Relaxed crystal structures

Sc2Mg2Pt3 (I4/mmm), relaxed in r2SCAN:
{"group": "I4/mmm", "cell": {"a": 3.345, "c": 21.681}, "sites": [["Pt", "2a", 0, 0, 0], ["Pt", "4e", 0, 0, 0.1439], ["Sc", "4e", 0, 0, 0.4265], ["Mg", "4e", 0, 0, 0.2906]]}

MgPt2Al2 (I4/mmm), relaxed in PBEsol:
{"group": "I4/mmm", "cell": {"a": 3.29, "c": 14.104}, "sites": [["Mg", "2a", 0, 0, 0], ["Pt", "4e", 0, 0, 0.3824], ["Al", "4e", 0, 0, 0.1958]]}

MgPt3Al4 (R-3m), relaxed in r2SCAN:
{"group": "R-3m", "cell": {"a": 4.262, "c": 25.697}, "sites": [["Mg", "3a", 0, 0, 0], ["Pt", "3b", 0, 0, 0.5], ["Pt", "6c", 0, 0, 0.2963], ["Al", "6c", 0, 0, 0.1987], ["Al", "6c", 0, 0, 0.402]]}

MgPt4P (P4/mmm), relaxed in r2SCAN:
{"group": "P4/mmm", "cell": {"a": 3.952, "c": 12.777}, "sites": [["Mg", "2g", 0, 0, 0.3532], ["P", "2g", 0, 0, 0.0909], ["Pt", "2e", 0, 0.5, 0.5], ["Pt", "2h", 0.5, 0.5, 0.3462], ["Pt", "4i", 0, 0.5, 0.1845]]}

Mg2Ti2Pt3 (I4/mmm), relaxed in PBEsol:
{"group": "I4/mmm", "cell": {"a": 3.287, "c": 20.861}, "sites": [["Pt", "2a", 0, 0, 0], ["Pt", "4e", 0, 0, 0.1353], ["Ti", "4e", 0, 0, 0.431], ["Mg", "4e", 0, 0, 0.2939]]}

MgPt4Ga (I4/mmm), relaxed in r2SCAN:
{"group": "I4/mmm", "cell": {"a": 4.013, "c": 22.458}, "sites": [["Mg", "4e", 0, 0, 0.0848], ["Ga", "4e", 0, 0, 0.2508], ["Pt", "4c", 0, 0.5, 0], ["Pt", "4e", 0, 0, 0.4152], ["Pt", "8g", 0, 0.5, 0.1751]]}

MgPt4Sn (I4/mmm), relaxed in PBEsol:
{"group": "I4/mmm", "cell": {"a": 3.911, "c": 27.583}, "sites": [["Mg", "4e", 0, 0, 0.069], ["Sn", "4e", 0, 0, 0.2091], ["Pt", "4c", 0, 0.5, 0], ["Pt", "4e", 0, 0, 0.4287], ["Pt", "8g", 0, 0.5, 0.1419]]}

Mg3Pt17Ga4 (I4/mmm), relaxed in r2SCAN:
{"group": "I4/mmm", "cell": {"a": 3.964, "c": 45.908}, "sites": [["Mg", "2a", 0, 0, 0], ["Pt", "2b", 0, 0, 0.5], ["Pt", "8g", 0, 0.5, 0.0428], ["Ga", "4e", 0, 0, 0.0841], ["Pt", "4e", 0, 0, 0.4157], ["Pt", "8g", 0, 0.5, 0.1253], ["Mg", "4e", 0, 0, 0.1679], ["Pt", "4e", 0, 0, 0.332], ["Pt", "8g", 0, 0.5, 0.2126], ["Ga", "4e", 0, 0, 0.2504]]}

MgPt4In (I4/mmm), relaxed in PBEsol:
{"group": "I4/mmm", "cell": {"a": 4.06, "c": 22.968}, "sites": [["Mg", "4e", 0, 0, 0.0808], ["In", "4e", 0, 0, 0.2507], ["Pt", "4c", 0, 0.5, 0], ["Pt", "4e", 0, 0, 0.4193], ["Pt", "8g", 0, 0.5, 0.1647]]}

Mg3Pt17Ga4 (Pmmm), relaxed in r2SCAN:
{"group": "Pmmm", "cell": {"a": 11.903, "b": 7.719, "c": 3.922}, "sites": [["Ga", "1c", 0, 0, 0.5], ["Mg", "2i", 0.1768, 0, 0], ["Ga", "1b", 0.5, 0, 0], ["Ga", "2k", 0.1663, 0.5, 0], ["Mg", "1f", 0.5, 0.5, 0], ["Pt", "2j", 0.3351, 0, 0.5], ["Pt", "1g", 0, 0.5, 0.5], ["Pt", "2l", 0.3362, 0.5, 0.5], ["Pt", "2m", 0, 0.2265, 0], ["Pt", "4y", 0.3322, 0.2532, 0], ["Pt", "4z", 0.1645, 0.2516, 0.5], ["Pt", "2p", 0.5, 0.2458, 0.5]]}

Mg3Pt17Ga4 (P422), relaxed in r2SCAN:
{"group": "P422", "cell": {"a": 5.568, "c": 23.264}, "sites": [["Ga", "2e", 0.5, 0, 0], ["Pt", "1a", 0, 0, 0], ["Pt", "1c", 0.5, 0.5, 0], ["Pt", "8p", 0.3006, 0.1987, 0.0841], ["Ga", "4i", 0, 0.5, 0.1724], ["Pt", "2g", 0, 0, 0.1663], ["Pt", "2h", 0.5, 0.5, 0.1654], ["Pt", "8p", 0.2468, 0.2506, 0.2513], ["Mg", "4i", 0, 0.5, 0.334], ["Ga", "2g", 0, 0, 0.3329], ["Pt", "2h", 0.5, 0.5, 0.3334], ["Pt", "8p", 0.248, 0.248, 0.415], ["Mg", "2f", 0.5, 0, 0.5], ["Pt", "1b", 0, 0, 0.5], ["Pt", "1d", 0.5, 0.5, 0.5]]}
